Relaxed surfaces of SrLa4Pt4 (I4/m)

Miller indices refer to the conventional cell with roughly a = 9.7 Å, c = 5.9 Å. A slab's termination, or an adsorbate's site, needn't be the most stable one. Unless it was free, the lattice is the bulk crystal's, which may come from another functional.

A (110) slab with H added as an adsorbate (1 H, 16 La, 16 Pt and 4 Sr atoms), relaxed in RPBE with the first 27 atoms held:
37
Lattice="6.009 0 0 0 13.881 0 0 0 29.521" pbc="T T F"
Sr 0 0.096 6.781
Pt 3.005 9.967 7.899
Pt 0 2.903 7.951
La 3.005 2.969 8.207
La 0 9.915 8.164
Pt 0 12.497 9.438
Pt 3.005 5.53 9.535
La 3.005 12.392 9.516
La 0 5.455 9.577
La 3.005 8.467 10.392
La 0 1.51 10.492
Pt 3.005 1.37 10.628
Pt 0 8.314 10.58
La 3.005 3.968 12.05
La 0 10.884 12.045
Pt 3.005 10.957 12.131
Pt 0 4.069 12.156
Sr 0 6.963 13.511
Sr 3.005 13.859 13.51
Pt 3.005 2.871 14.865
Pt 0 9.864 14.89
La 0 2.972 14.971
La 3.005 9.938 14.976
Pt 0 5.57 16.393
Pt 3.005 12.508 16.441
La 3.005 5.43 16.529
La 0 12.355 16.629
La 3.01 1.484 17.429
Pt 0.007 1.456 17.516
Pt 3.011 8.311 17.568
La 0.011 8.328 17.661
La 3.002 10.893 18.842
La 0.007 4.174 18.881
Pt 3.011 4.03 19.064
Pt 6.005 10.85 19.125
H 5.781 6.562 19.821
Sr 3.246 6.827 20.214

A (110) slab with H added as an adsorbate (1 H, 16 La, 16 Pt and 4 Sr atoms), relaxed in RPBE with the first 27 atoms held:
37
Lattice="6.009 0 0 0 13.881 0 0 0 29.521" pbc="T T F"
Sr 0 0.096 6.781
Pt 3.005 9.967 7.899
Pt 0 2.903 7.951
La 3.005 2.969 8.207
La 0 9.915 8.164
Pt 0 12.497 9.438
Pt 3.005 5.53 9.535
La 3.005 12.392 9.516
La 0 5.455 9.577
La 3.005 8.467 10.392
La 0 1.51 10.492
Pt 3.005 1.37 10.628
Pt 0 8.314 10.58
La 3.005 3.968 12.05
La 0 10.884 12.045
Pt 3.005 10.957 12.131
Pt 0 4.069 12.156
Sr 0 6.963 13.511
Sr 3.005 13.859 13.51
Pt 3.005 2.871 14.865
Pt 0 9.864 14.89
La 0 2.972 14.971
La 3.005 9.938 14.976
Pt 0 5.57 16.393
Pt 3.005 12.508 16.441
La 3.005 5.43 16.529
La 0 12.355 16.629
La 3.005 1.48 17.426
Pt 0 1.453 17.512
Pt 3.005 8.311 17.569
La 0 8.325 17.675
La 3.005 10.895 18.842
La 0 4.178 18.884
Pt 3.005 4.026 19.061
Pt 0 10.856 19.125
H 0 6.584 19.86
Sr 3.005 6.82 20.216

A (110) slab with H added as an adsorbate (1 H, 16 La, 16 Pt and 4 Sr atoms), relaxed in r2SCAN with the first 27 atoms held:
37
Lattice="5.9328 0 0 0 13.6652 0 0 0 29.3052" pbc="T T F"
Sr 0 0.108 6.755
Pt 0 2.856 7.943
Pt 2.966 9.791 7.899
La 0 9.74 8.117
La 2.966 2.944 8.156
Pt 0 12.301 9.373
La 0 5.389 9.519
Pt 2.966 5.461 9.482
La 2.966 12.211 9.454
La 0 1.47 10.443
La 2.966 8.322 10.358
Pt 0 8.186 10.542
Pt 2.966 1.352 10.564
La 2.966 3.917 11.974
La 0 10.731 11.968
Pt 2.966 10.809 12.048
Pt 0 4.012 12.073
Sr 0 6.849 13.411
Sr 2.966 13.648 13.394
Pt 2.966 2.821 14.732
La 0 2.916 14.832
Pt 0 9.689 14.757
La 2.966 9.766 14.837
Pt 0 5.481 16.241
Pt 2.966 12.311 16.263
La 2.966 5.362 16.362
La 0 12.176 16.447
La 2.972 1.439 17.276
Pt 0.007 1.411 17.356
Pt 2.973 8.182 17.417
La 0.012 8.192 17.507
La 0.008 4.076 18.709
La 2.964 10.747 18.673
Pt 2.973 3.965 18.858
Pt 5.929 10.7 18.912
H 5.717 6.47 19.632
Sr 3.186 6.704 20.026

A (110) slab with H added as an adsorbate (1 H, 16 La, 16 Pt and 4 Sr atoms), relaxed in r2SCAN with the first 27 atoms held:
37
Lattice="5.9328 0 0 0 13.6652 0 0 0 29.3052" pbc="T T F"
Sr 0 0.108 6.755
Pt 0 2.856 7.943
Pt 2.966 9.791 7.899
La 0 9.74 8.117
La 2.966 2.944 8.156
Pt 0 12.301 9.373
La 0 5.389 9.519
Pt 2.966 5.461 9.482
La 2.966 12.211 9.454
La 0 1.47 10.443
La 2.966 8.322 10.358
Pt 0 8.186 10.542
Pt 2.966 1.352 10.564
La 2.966 3.917 11.974
La 0 10.731 11.968
Pt 2.966 10.809 12.048
Pt 0 4.012 12.073
Sr 0 6.849 13.411
Sr 2.966 13.648 13.394
Pt 2.966 2.821 14.732
La 0 2.916 14.832
Pt 0 9.689 14.757
La 2.966 9.766 14.837
Pt 0 5.481 16.241
Pt 2.966 12.311 16.263
La 2.966 5.362 16.362
La 0 12.176 16.447
La 2.966 1.436 17.273
Pt 0 1.413 17.357
Pt 2.966 8.18 17.419
La 0 8.186 17.523
La 0 4.079 18.71
La 2.966 10.748 18.672
Pt 2.966 3.96 18.856
Pt 0 10.705 18.911
H 0 6.475 19.657
Sr 2.966 6.696 20.022

A (110) slab with H added as an adsorbate (1 H, 16 La, 16 Pt and 4 Sr atoms), relaxed in r2SCAN with the first 27 atoms held:
37
Lattice="5.9328 0 0 0 13.6652 0 0 0 29.3052" pbc="T T F"
Sr 0 0.108 6.755
Pt 0 2.856 7.943
Pt 2.966 9.791 7.899
La 0 9.74 8.117
La 2.966 2.944 8.156
Pt 0 12.301 9.373
La 0 5.389 9.519
Pt 2.966 5.461 9.482
La 2.966 12.211 9.454
La 0 1.47 10.443
La 2.966 8.322 10.358
Pt 0 8.186 10.542
Pt 2.966 1.352 10.564
La 2.966 3.917 11.974
La 0 10.731 11.968
Pt 2.966 10.809 12.048
Pt 0 4.012 12.073
Sr 0 6.849 13.411
Sr 2.966 13.648 13.394
Pt 2.966 2.821 14.732
La 0 2.916 14.832
Pt 0 9.689 14.757
La 2.966 9.766 14.837
Pt 0 5.481 16.241
Pt 2.966 12.311 16.263
La 2.966 5.362 16.362
La 0 12.176 16.447
Pt 0.006 1.374 17.327
La 2.956 1.48 17.323
La 0.037 8.29 17.347
Pt 2.999 8.193 17.443
La 0.084 3.88 18.693
La 2.977 10.757 18.685
Pt 0.012 10.7 18.903
Pt 3.022 3.96 18.953
Sr 3.093 6.701 20.078
H 4.017 4.286 20.379

A (110) slab with H added as an adsorbate (1 H, 16 La, 16 Pt and 4 Sr atoms), relaxed in r2SCAN with the first 27 atoms held:
37
Lattice="5.9328 0 0 0 13.6652 0 0 0 29.3052" pbc="T T F"
Sr 0 0.108 6.755
Pt 0 2.856 7.943
Pt 2.966 9.791 7.899
La 0 9.74 8.117
La 2.966 2.944 8.156
Pt 0 12.301 9.373
La 0 5.389 9.519
Pt 2.966 5.461 9.482
La 2.966 12.211 9.454
La 0 1.47 10.443
La 2.966 8.322 10.358
Pt 0 8.186 10.542
Pt 2.966 1.352 10.564
La 2.966 3.917 11.974
La 0 10.731 11.968
Pt 2.966 10.809 12.048
Pt 0 4.012 12.073
Sr 0 6.849 13.411
Sr 2.966 13.648 13.394
Pt 2.966 2.821 14.732
La 0 2.916 14.832
Pt 0 9.689 14.757
La 2.966 9.766 14.837
Pt 0 5.481 16.241
Pt 2.966 12.311 16.263
La 2.966 5.362 16.362
La 0 12.176 16.447
Pt 5.851 1.355 17.278
La 5.929 8.28 17.343
La 2.883 1.444 17.364
Pt 2.962 8.191 17.422
La 5.859 3.828 18.705
La 2.968 10.747 18.684
Pt 0.001 10.692 18.904
Pt 2.922 3.876 18.966
H 2.086 2.658 19.846
Sr 2.96 6.633 20.012

A (110) slab with S added as an adsorbate (16 La, 16 Pt, 1 S and 4 Sr atoms), relaxed in r2SCAN with the first 27 atoms held:
37
Lattice="5.9328 0 0 0 13.6652 0 0 0 29.3052" pbc="T T F"
Sr 0 0.108 6.755
Pt 0 2.856 7.943
Pt 2.966 9.791 7.899
La 0 9.74 8.117
La 2.966 2.944 8.156
Pt 0 12.301 9.373
La 0 5.389 9.519
Pt 2.966 5.461 9.482
La 2.966 12.211 9.454
La 0 1.47 10.443
La 2.966 8.322 10.358
Pt 0 8.186 10.542
Pt 2.966 1.352 10.564
La 2.966 3.917 11.974
La 0 10.731 11.968
Pt 2.966 10.809 12.048
Pt 0 4.012 12.073
Sr 0 6.849 13.411
Sr 2.966 13.648 13.394
Pt 2.966 2.821 14.732
La 0 2.916 14.832
Pt 0 9.689 14.757
La 2.966 9.766 14.837
Pt 0 5.481 16.241
Pt 2.966 12.311 16.263
La 2.966 5.362 16.362
La 0 12.176 16.447
Pt 0 1.389 17.346
La 2.966 1.417 17.267
Pt 2.966 8.194 17.406
La 5.932 8.178 17.605
La 5.932 4.049 18.747
La 2.966 10.756 18.661
Pt 2.966 3.889 18.822
Pt 0 10.774 18.902
S 5.931 6.58 20.136
Sr 2.965 6.658 20.143

A (110) slab with O added as an adsorbate (16 La, 1 O, 16 Pt and 4 Sr atoms), relaxed in RPBE with the first 19 atoms held:
37
Lattice="6.009 0 0 0 13.881 0 0 0 29.521" pbc="T T F"
Sr 0 0.096 6.781
Pt 3.005 9.967 7.899
Pt 0 2.903 7.951
La 3.005 2.969 8.207
La 0 9.915 8.164
Pt 0 12.497 9.438
Pt 3.005 5.53 9.535
La 3.005 12.392 9.516
La 0 5.455 9.577
La 3.005 8.467 10.392
La 0 1.51 10.492
Pt 3.005 1.37 10.628
Pt 0 8.314 10.58
La 3.005 3.968 12.05
La 0 10.884 12.045
Pt 3.005 10.957 12.131
Pt 0 4.069 12.156
Sr 0 6.963 13.511
Sr 3.005 13.859 13.51
Pt 3.012 2.833 14.845
Pt 0.006 9.868 14.925
La 0.008 2.88 15.002
La 3.011 9.969 14.963
Pt 0.02 5.546 16.197
La 3.018 5.425 16.377
Pt 3.006 12.543 16.437
La 0 12.408 16.648
La 3.015 1.51 17.456
Pt 3.001 8.325 17.48
Pt 0.009 1.471 17.569
La 0.012 8.195 17.802
La 3.002 10.902 18.799
La 0.016 4.446 18.899
Pt 3.006 4.074 18.964
Pt 6.001 10.877 19.116
O 5.69 6.593 19.532
Sr 3.409 6.865 20.168

A (110) slab with O added as an adsorbate (16 La, 1 O, 16 Pt and 4 Sr atoms), relaxed in RPBE with the first 19 atoms held:
37
Lattice="6.009 0 0 0 13.881 0 0 0 29.521" pbc="T T F"
Sr 0 0.096 6.781
Pt 3.005 9.967 7.899
Pt 0 2.903 7.951
La 3.005 2.969 8.207
La 0 9.915 8.164
Pt 0 12.497 9.438
Pt 3.005 5.53 9.535
La 3.005 12.392 9.516
La 0 5.455 9.577
La 3.005 8.467 10.392
La 0 1.51 10.492
Pt 3.005 1.37 10.628
Pt 0 8.314 10.58
La 3.005 3.968 12.05
La 0 10.884 12.045
Pt 3.005 10.957 12.131
Pt 0 4.069 12.156
Sr 0 6.963 13.511
Sr 3.005 13.859 13.51
Pt 3.005 2.826 14.841
Pt 0 9.867 14.925
La 0 2.888 15.007
La 3.005 9.968 14.952
Pt 0 5.552 16.208
La 3.005 5.417 16.359
Pt 3.005 12.538 16.431
La 0 12.411 16.643
La 3.005 1.498 17.449
Pt 3.005 8.313 17.464
Pt 0 1.471 17.563
La 0 8.192 17.835
La 3.005 10.894 18.791
La 0 4.469 18.935
Pt 3.005 4.066 18.95
Pt 0 10.891 19.116
O 0 6.603 19.584
Sr 3.005 6.837 20.106

A (110) slab (16 La, 16 Pt and 4 Sr atoms), relaxed in RPBE with the first 19 atoms held:
36
Lattice="6.009 0 0 0 13.881 0 0 0 29.521" pbc="T T F"
Sr 0 0.096 6.781
Pt 3.005 9.967 7.899
Pt 0 2.903 7.951
La 3.005 2.969 8.207
La 0 9.915 8.164
Pt 0 12.497 9.438
Pt 3.005 5.53 9.535
La 3.005 12.392 9.516
La 0 5.455 9.577
La 3.005 8.467 10.392
La 0 1.51 10.492
Pt 3.005 1.37 10.628
Pt 0 8.314 10.58
La 3.005 3.968 12.05
La 0 10.884 12.045
Pt 3.005 10.957 12.131
Pt 0 4.069 12.156
Sr 0 6.963 13.511
Sr 3.005 13.859 13.51
Pt 3.005 2.875 14.866
Pt 0.001 9.877 14.893
La 0 2.977 14.969
La 3.005 9.947 14.989
Pt 0 5.57 16.398
La 3.005 5.433 16.533
Pt 3.005 12.514 16.451
La 0.001 12.362 16.638
La 3.005 1.491 17.446
Pt 0 1.416 17.483
La 0.001 8.435 17.506
Pt 3.006 8.329 17.588
La 0 3.973 18.819
La 3.006 10.909 18.866
Pt 3.006 4.044 19.074
Pt 0.002 10.852 19.13
Sr 3 6.849 20.239

A (110) slab with O2H added as an adsorbate (1 H, 16 La, 2 O, 16 Pt and 4 Sr atoms), relaxed in RPBE with the first 19 atoms held:
39
Lattice="6.009 0 0 0 13.881 0 0 0 29.521" pbc="T T F"
Sr 0 0.096 6.781
Pt 3.005 9.967 7.899
Pt 0 2.903 7.951
La 3.005 2.969 8.207
La 0 9.915 8.164
Pt 0 12.497 9.438
Pt 3.005 5.53 9.535
La 3.005 12.392 9.516
La 0 5.455 9.577
La 3.005 8.467 10.392
La 0 1.51 10.492
Pt 3.005 1.37 10.628
Pt 0 8.314 10.58
La 3.005 3.968 12.05
La 0 10.884 12.045
Pt 3.005 10.957 12.131
Pt 0 4.069 12.156
Sr 0 6.963 13.511
Sr 3.005 13.859 13.51
Pt 3.003 2.862 14.871
Pt 6.003 9.911 14.862
La 6.007 2.959 14.964
La 2.999 10.008 14.986
Pt 6.005 5.541 16.373
La 3.001 5.416 16.54
Pt 2.988 12.546 16.493
La 5.993 12.38 16.625
La 6.002 8.409 17.395
Pt 6.003 1.421 17.491
La 2.999 1.505 17.479
Pt 2.996 8.295 17.458
La 6.006 3.977 18.82
Pt 3.002 4.072 19.085
La 2.985 10.761 19.05
Pt 5.999 10.794 19.073
Sr 3.032 7.063 20.34
H 5.09 9.347 20.904
O 3.119 9.415 21.036
O 4.449 8.854 21.492

A (110) slab with O2H added as an adsorbate (1 H, 16 La, 2 O, 16 Pt and 4 Sr atoms), relaxed in RPBE with the first 19 atoms held:
39
Lattice="6.009 0 0 0 13.881 0 0 0 29.521" pbc="T T F"
Sr 0 0.096 6.781
Pt 3.005 9.967 7.899
Pt 0 2.903 7.951
La 3.005 2.969 8.207
La 0 9.915 8.164
Pt 0 12.497 9.438
Pt 3.005 5.53 9.535
La 3.005 12.392 9.516
La 0 5.455 9.577
La 3.005 8.467 10.392
La 0 1.51 10.492
Pt 3.005 1.37 10.628
Pt 0 8.314 10.58
La 3.005 3.968 12.05
La 0 10.884 12.045
Pt 3.005 10.957 12.131
Pt 0 4.069 12.156
Sr 0 6.963 13.511
Sr 3.005 13.859 13.51
Pt 3.017 2.845 14.827
Pt 5.993 9.901 14.896
La 0.011 2.914 15.018
La 2.986 9.953 14.982
Pt 0.001 5.548 16.213
La 3.013 5.444 16.365
Pt 2.996 12.548 16.433
La 6.002 12.45 16.647
La 3.025 1.521 17.433
Pt 2.966 8.346 17.517
Pt 0.013 1.506 17.583
La 5.953 8.253 17.741
La 2.989 10.925 18.804
Pt 3.03 4.069 18.864
Pt 5.993 10.942 19.107
La 5.972 4.508 19.16
O 0.205 6.749 19.405
Sr 2.344 6.752 20.416
O 1.028 4.87 21.338
H 1.437 4.111 21.783

A (110) slab with H added as an adsorbate (1 H, 16 La, 16 Pt and 4 Sr atoms), relaxed in RPBE with the first 19 atoms held:
37
Lattice="6.009 0 0 0 13.881 0 0 0 29.521" pbc="T T F"
Sr 0 0.096 6.781
Pt 3.005 9.967 7.899
Pt 0 2.903 7.951
La 3.005 2.969 8.207
La 0 9.915 8.164
Pt 0 12.497 9.438
Pt 3.005 5.53 9.535
La 3.005 12.392 9.516
La 0 5.455 9.577
La 3.005 8.467 10.392
La 0 1.51 10.492
Pt 3.005 1.37 10.628
Pt 0 8.314 10.58
La 3.005 3.968 12.05
La 0 10.884 12.045
Pt 3.005 10.957 12.131
Pt 0 4.069 12.156
Sr 0 6.963 13.511
Sr 3.005 13.859 13.51
Pt 3.005 2.839 14.845
Pt 0.008 9.865 14.931
La 0.001 2.918 14.985
La 3.012 9.957 14.968
Pt 6.003 5.576 16.291
La 2.998 5.434 16.415
Pt 3.007 12.527 16.44
La 0.003 12.395 16.646
La 3.013 1.491 17.439
Pt 3.015 8.309 17.525
Pt 0.01 1.47 17.56
La 0.014 8.333 17.637
La 0.006 4.222 18.814
La 3.004 10.891 18.824
Pt 3.009 4.072 18.982
Pt 6.007 10.852 19.118
H 5.78 6.586 19.761
Sr 3.263 6.839 20.163

A (110) slab with H added as an adsorbate (1 H, 16 La, 16 Pt and 4 Sr atoms), relaxed in RPBE with the first 19 atoms held:
37
Lattice="6.009 0 0 0 13.881 0 0 0 29.521" pbc="T T F"
Sr 0 0.096 6.781
Pt 3.005 9.967 7.899
Pt 0 2.903 7.951
La 3.005 2.969 8.207
La 0 9.915 8.164
Pt 0 12.497 9.438
Pt 3.005 5.53 9.535
La 3.005 12.392 9.516
La 0 5.455 9.577
La 3.005 8.467 10.392
La 0 1.51 10.492
Pt 3.005 1.37 10.628
Pt 0 8.314 10.58
La 3.005 3.968 12.05
La 0 10.884 12.045
Pt 3.005 10.957 12.131
Pt 0 4.069 12.156
Sr 0 6.963 13.511
Sr 3.005 13.859 13.51
Pt 3.005 2.835 14.842
Pt 0 9.856 14.929
La 0 2.914 14.981
La 3.005 9.952 14.967
Pt 0 5.569 16.29
La 3.005 5.429 16.412
Pt 3.005 12.518 16.441
La 0 12.382 16.644
La 3.005 1.481 17.433
Pt 0 1.455 17.548
Pt 3.005 8.304 17.528
La 0 8.317 17.652
La 0 4.215 18.815
La 3.005 10.883 18.827
Pt 3.005 4.057 18.975
Pt 0 10.846 19.117
H 0 6.569 19.79
Sr 3.005 6.821 20.162

A (110) slab with H added as an adsorbate (1 H, 16 La, 16 Pt and 4 Sr atoms), relaxed in RPBE with the first 19 atoms held:
37
Lattice="6.009 0 0 0 13.881 0 0 0 29.521" pbc="T T F"
Sr 0 0.096 6.781
Pt 3.005 9.967 7.899
Pt 0 2.903 7.951
La 3.005 2.969 8.207
La 0 9.915 8.164
Pt 0 12.497 9.438
Pt 3.005 5.53 9.535
La 3.005 12.392 9.516
La 0 5.455 9.577
La 3.005 8.467 10.392
La 0 1.51 10.492
Pt 3.005 1.37 10.628
Pt 0 8.314 10.58
La 3.005 3.968 12.05
La 0 10.884 12.045
Pt 3.005 10.957 12.131
Pt 0 4.069 12.156
Sr 0 6.963 13.511
Sr 3.005 13.859 13.51
Pt 3.014 2.865 14.86
Pt 5.99 9.888 14.893
La 0.007 2.976 14.957
La 2.988 9.966 14.997
Pt 0.018 5.569 16.39
La 3.033 5.414 16.498
Pt 2.981 12.53 16.464
La 5.988 12.367 16.649
Pt 0.005 1.423 17.479
La 3.028 1.532 17.484
La 5.967 8.437 17.489
Pt 2.968 8.324 17.577
La 5.948 3.969 18.85
La 2.98 10.9 18.863
Pt 2.967 4.038 19.132
Pt 5.982 10.838 19.126
Sr 2.887 6.828 20.245
H 1.913 4.405 20.531

A (110) slab with H added as an adsorbate (1 H, 16 La, 16 Pt and 4 Sr atoms), relaxed in RPBE with the first 19 atoms held:
37
Lattice="6.009 0 0 0 13.881 0 0 0 29.521" pbc="T T F"
Sr 0 0.096 6.781
Pt 3.005 9.967 7.899
Pt 0 2.903 7.951
La 3.005 2.969 8.207
La 0 9.915 8.164
Pt 0 12.497 9.438
Pt 3.005 5.53 9.535
La 3.005 12.392 9.516
La 0 5.455 9.577
La 3.005 8.467 10.392
La 0 1.51 10.492
Pt 3.005 1.37 10.628
Pt 0 8.314 10.58
La 3.005 3.968 12.05
La 0 10.884 12.045
Pt 3.005 10.957 12.131
Pt 0 4.069 12.156
Sr 0 6.963 13.511
Sr 3.005 13.859 13.51
Pt 3.005 2.865 14.868
Pt 0 9.875 14.886
La 0 2.96 14.952
La 3.005 9.969 14.976
La 3.005 5.441 16.439
Pt 0 5.556 16.39
Pt 3.005 12.517 16.475
La 0 12.35 16.639
Pt 0 1.403 17.442
La 3.005 1.507 17.53
Pt 3.005 8.304 17.544
La 0 8.413 17.486
La 0 3.904 18.87
La 3.005 10.869 18.858
Pt 0 10.821 19.115
Pt 3.005 3.883 19.208
Sr 3.005 6.708 20.16
H 3.005 2.809 20.481

A (110) slab with S added as an adsorbate (16 La, 16 Pt, 1 S and 4 Sr atoms), relaxed in RPBE with the first 19 atoms held:
37
Lattice="6.009 0 0 0 13.881 0 0 0 29.521" pbc="T T F"
Sr 0 0.096 6.781
Pt 3.005 9.967 7.899
Pt 0 2.903 7.951
La 3.005 2.969 8.207
La 0 9.915 8.164
Pt 0 12.497 9.438
Pt 3.005 5.53 9.535
La 3.005 12.392 9.516
La 0 5.455 9.577
La 3.005 8.467 10.392
La 0 1.51 10.492
Pt 3.005 1.37 10.628
Pt 0 8.314 10.58
La 3.005 3.968 12.05
La 0 10.884 12.045
Pt 3.005 10.957 12.131
Pt 0 4.069 12.156
Sr 0 6.963 13.511
Sr 3.005 13.859 13.51
Pt 3.005 2.862 14.841
Pt 0 9.85 14.928
La 0 2.956 15.001
La 3.005 9.946 14.964
Pt 0 5.6 16.316
La 3.005 5.447 16.407
Pt 3.005 12.537 16.398
La 0 12.425 16.578
La 3.005 1.48 17.422
Pt 0 1.455 17.547
Pt 3.005 8.34 17.532
La 0 8.346 17.763
La 3.005 10.942 18.789
Pt 3.005 4.006 18.938
La 0 4.216 18.875
Pt 0 10.989 19.07
S 0 6.721 20.317
Sr 3.005 6.8 20.289

A (110) slab with OH added as an adsorbate (1 H, 16 La, 1 O, 16 Pt and 4 Sr atoms), relaxed in RPBE with the first 27 atoms held:
38
Lattice="6.009 0 0 0 13.881 0 0 0 29.521" pbc="T T F"
Sr 0 0.096 6.781
Pt 3.005 9.967 7.899
Pt 0 2.903 7.951
La 3.005 2.969 8.207
La 0 9.915 8.164
Pt 0 12.497 9.438
Pt 3.005 5.53 9.535
La 3.005 12.392 9.516
La 0 5.455 9.577
La 3.005 8.467 10.392
La 0 1.51 10.492
Pt 3.005 1.37 10.628
Pt 0 8.314 10.58
La 3.005 3.968 12.05
La 0 10.884 12.045
Pt 3.005 10.957 12.131
Pt 0 4.069 12.156
Sr 0 6.963 13.511
Sr 3.005 13.859 13.51
Pt 3.005 2.871 14.865
Pt 0 9.864 14.89
La 0 2.972 14.971
La 3.005 9.938 14.976
Pt 0 5.57 16.393
Pt 3.005 12.508 16.441
La 3.005 5.43 16.529
La 0 12.355 16.629
La 2.994 1.451 17.419
Pt 6 1.41 17.499
La 0.059 8.418 17.472
Pt 3.06 8.288 17.611
La 3.022 10.865 18.847
La 6.003 4.083 18.936
Pt 2.955 3.939 19.009
Pt 0.02 10.832 19.105
Sr 3.367 6.697 20.299
O 5.588 5.77 20.694
H 5.993 5.697 21.574

A (110) slab with CH3 added as an adsorbate (1 C, 3 H, 16 La, 16 Pt and 4 Sr atoms), relaxed in RPBE with the first 19 atoms held:
40
Lattice="6.009 0 0 0 13.881 0 0 0 29.521" pbc="T T F"
Sr 0 0.096 6.781
Pt 3.005 9.967 7.899
Pt 0 2.903 7.951
La 3.005 2.969 8.207
La 0 9.915 8.164
Pt 0 12.497 9.438
Pt 3.005 5.53 9.535
La 3.005 12.392 9.516
La 0 5.455 9.577
La 3.005 8.467 10.392
La 0 1.51 10.492
Pt 3.005 1.37 10.628
Pt 0 8.314 10.58
La 3.005 3.968 12.05
La 0 10.884 12.045
Pt 3.005 10.957 12.131
Pt 0 4.069 12.156
Sr 0 6.963 13.511
Sr 3.005 13.859 13.51
Pt 3.017 2.866 14.853
Pt 5.981 9.923 14.886
La 0.012 2.99 15.015
La 2.975 9.937 14.994
Pt 0.037 5.614 16.399
Pt 2.992 12.511 16.431
La 3.046 5.452 16.467
La 5.997 12.448 16.645
La 3.015 1.463 17.423
La 5.956 8.483 17.454
Pt 0.01 1.467 17.561
Pt 2.951 8.303 17.619
La 2.983 10.887 18.845
La 0.057 4.13 18.914
Pt 3.062 3.986 18.97
Pt 5.985 10.895 19.097
Sr 2.66 6.687 20.291
H 5.71 7.029 20.982
C 0.106 6.003 21.123
H 5.229 5.349 21.295
H 0.59 6.018 22.126

A (110) slab with CH3 added as an adsorbate (1 C, 3 H, 16 La, 16 Pt and 4 Sr atoms), relaxed in RPBE with the first 19 atoms held:
40
Lattice="6.009 0 0 0 13.881 0 0 0 29.521" pbc="T T F"
Sr 0 0.096 6.781
Pt 3.005 9.967 7.899
Pt 0 2.903 7.951
La 3.005 2.969 8.207
La 0 9.915 8.164
Pt 0 12.497 9.438
Pt 3.005 5.53 9.535
La 3.005 12.392 9.516
La 0 5.455 9.577
La 3.005 8.467 10.392
La 0 1.51 10.492
Pt 3.005 1.37 10.628
Pt 0 8.314 10.58
La 3.005 3.968 12.05
La 0 10.884 12.045
Pt 3.005 10.957 12.131
Pt 0 4.069 12.156
Sr 0 6.963 13.511
Sr 3.005 13.859 13.51
Pt 3.005 2.86 14.849
Pt 0 9.926 14.89
La 0 2.993 15.024
La 3.005 9.939 14.989
La 3.005 5.452 16.449
Pt 0 5.622 16.397
Pt 3.005 12.505 16.433
La 0 12.45 16.652
La 3.005 1.45 17.414
La 0 8.48 17.464
Pt 0 1.468 17.566
Pt 3.005 8.302 17.61
La 3.005 10.883 18.85
Pt 3.005 3.98 18.946
La 0 4.16 18.946
Pt 0 10.898 19.105
Sr 3.005 6.685 20.238
C 0 5.702 21.307
H 0.85 6.254 21.77
H 5.159 6.254 21.77
H 0 4.739 21.866

A (110) slab with C added as an adsorbate (1 C, 16 La, 16 Pt and 4 Sr atoms), relaxed in RPBE with the first 19 atoms held:
37
Lattice="6.009 0 0 0 13.881 0 0 0 29.521" pbc="T T F"
Sr 0 0.096 6.781
Pt 3.005 9.967 7.899
Pt 0 2.903 7.951
La 3.005 2.969 8.207
La 0 9.915 8.164
Pt 0 12.497 9.438
Pt 3.005 5.53 9.535
La 3.005 12.392 9.516
La 0 5.455 9.577
La 3.005 8.467 10.392
La 0 1.51 10.492
Pt 3.005 1.37 10.628
Pt 0 8.314 10.58
La 3.005 3.968 12.05
La 0 10.884 12.045
Pt 3.005 10.957 12.131
Pt 0 4.069 12.156
Sr 0 6.963 13.511
Sr 3.005 13.859 13.51
Pt 5.996 9.897 14.844
Pt 3.009 2.833 14.873
La 2.988 10.006 14.921
La 0.004 2.941 14.974
Pt 0 5.516 16.371
La 3.007 5.378 16.493
Pt 2.973 12.536 16.536
La 5.97 12.233 16.9
Pt 2.967 8.285 17.403
La 5.988 8.4 17.449
Pt 0.014 1.433 17.53
La 3.023 1.528 17.497
C 5.756 10.707 18.737
La 0.02 3.993 18.842
La 3.126 10.791 18.886
Pt 3.028 4.12 19.085
Sr 3.136 7.066 20.229
Pt 5.652 9.366 20.164

A (110) slab with C added as an adsorbate (1 C, 16 La, 16 Pt and 4 Sr atoms), relaxed in RPBE with the first 19 atoms held:
37
Lattice="6.009 0 0 0 13.881 0 0 0 29.521" pbc="T T F"
Sr 0 0.096 6.781
Pt 3.005 9.967 7.899
Pt 0 2.903 7.951
La 3.005 2.969 8.207
La 0 9.915 8.164
Pt 0 12.497 9.438
Pt 3.005 5.53 9.535
La 3.005 12.392 9.516
La 0 5.455 9.577
La 3.005 8.467 10.392
La 0 1.51 10.492
Pt 3.005 1.37 10.628
Pt 0 8.314 10.58
La 3.005 3.968 12.05
La 0 10.884 12.045
Pt 3.005 10.957 12.131
Pt 0 4.069 12.156
Sr 0 6.963 13.511
Sr 3.005 13.859 13.51
Pt 0 9.764 14.826
Pt 3.005 2.917 14.935
La 3.005 9.846 14.943
La 0 3.053 15.077
La 0 12.361 16.303
Pt 3.005 12.542 16.271
Pt 0 5.664 16.466
La 3.005 5.538 16.575
La 3.005 1.502 17.524
Pt 0 1.378 17.683
Pt 3.005 8.446 17.701
La 0 8.762 17.7
C 0 11.03 18.602
La 3.005 11.163 18.781
La 0 3.997 18.854
Pt 3.005 4.107 19.081
Pt 0 12.91 19.094
Sr 3.005 6.874 20.309

A (110) slab with C added as an adsorbate (1 C, 16 La, 16 Pt and 4 Sr atoms), relaxed in RPBE with the first 19 atoms held:
37
Lattice="6.009 0 0 0 13.881 0 0 0 29.521" pbc="T T F"
Sr 0 0.096 6.781
Pt 3.005 9.967 7.899
Pt 0 2.903 7.951
La 3.005 2.969 8.207
La 0 9.915 8.164
Pt 0 12.497 9.438
Pt 3.005 5.53 9.535
La 3.005 12.392 9.516
La 0 5.455 9.577
La 3.005 8.467 10.392
La 0 1.51 10.492
Pt 3.005 1.37 10.628
Pt 0 8.314 10.58
La 3.005 3.968 12.05
La 0 10.884 12.045
Pt 3.005 10.957 12.131
Pt 0 4.069 12.156
Sr 0 6.963 13.511
Sr 3.005 13.859 13.51
Pt 2.959 2.89 14.86
Pt 0.048 9.894 14.862
La 5.966 2.903 14.953
La 3.069 9.992 14.995
Pt 5.95 5.482 16.356
La 2.941 5.471 16.528
Pt 3.141 12.595 16.535
La 0.142 12.321 16.686
La 5.86 8.302 17.393
Pt 5.952 1.396 17.512
La 2.932 1.571 17.459
Pt 2.882 8.448 17.528
La 5.926 3.948 18.84
Pt 2.912 4.135 19.09
C 1.778 9.245 19.104
Pt 0.246 10.645 19.122
La 3.273 11.215 19.158
Sr 2.694 7.054 20.26
